Relaxed structures from a DFT study of the recoil ejection of F from the surface of initially bare W(110), then modified (added F: 4.7 per nm²)

They can include metastable forms, forms that only their symmetry keeps from distorting, and reference structures, such as a clean host or a free molecule. Many lattices were held, and may come from another functional. Learned potentials proposed many of the starting structures, and made any amorphous part.

A slab (4 F and 60 W atoms), relaxed in r2SCAN with the first 24 atoms held:
64
Lattice="10.4849 0 0 -3.8127 8.0879 0 0 0 24.5" pbc="T T F"
W 1.43 0.674 2
W 6.672 0.674 2
W -0.953 2.022 2
W 4.289 2.022 2
W 1.906 3.37 2
W 7.149 3.37 2
W -0.477 4.718 2
W 4.766 4.718 2
W -2.86 6.066 2
W 2.383 6.066 2
W 0 7.414 2
W 5.242 7.414 2
W 0 0 4.235
W 5.242 0 4.235
W 2.86 1.348 4.235
W 8.102 1.348 4.235
W 0.477 2.696 4.235
W 5.719 2.696 4.235
W -1.906 4.044 4.235
W 3.336 4.044 4.235
W 0.953 5.392 4.235
W 6.196 5.392 4.235
W -1.43 6.74 4.235
W 3.813 6.74 4.235
W 1.431 0.678 6.478
W 6.666 0.677 6.458
W 4.289 2.026 6.474
W 9.529 2.018 6.466
W 1.906 3.366 6.474
W 7.152 3.374 6.466
W -0.47 4.715 6.458
W 4.765 4.714 6.478
W 2.392 6.064 6.458
W 7.618 6.068 6.468
W -0.009 7.416 6.458
W 5.25 7.412 6.468
W 2.861 1.346 8.746
W 8.106 1.333 8.684
W 0.48 2.686 8.73
W 5.716 2.706 8.73
W 3.335 4.046 8.746
W -1.911 4.059 8.684
W 0.956 5.401 8.674
W 6.184 5.398 8.729
W -1.438 6.747 8.687
W 3.821 6.733 8.686
W -3.801 8.082 8.729
W 1.427 8.079 8.674
W 6.627 0.685 10.811
W 9.426 2.088 10.835
W 7.254 3.304 10.834
W -0.431 4.707 10.811
W 2.389 6.052 10.827
W -0.006 7.429 10.827
W 1.527 0.583 10.938
W 4.412 1.97 10.879
W 1.783 3.422 10.879
W 4.668 4.81 10.937
W -2.842 6.09 10.868
W 5.225 7.391 10.868
F 9.97 0.717 12.334
F 6.712 4.676 12.333
F 1.853 2.04 12.453
F 4.343 3.354 12.453
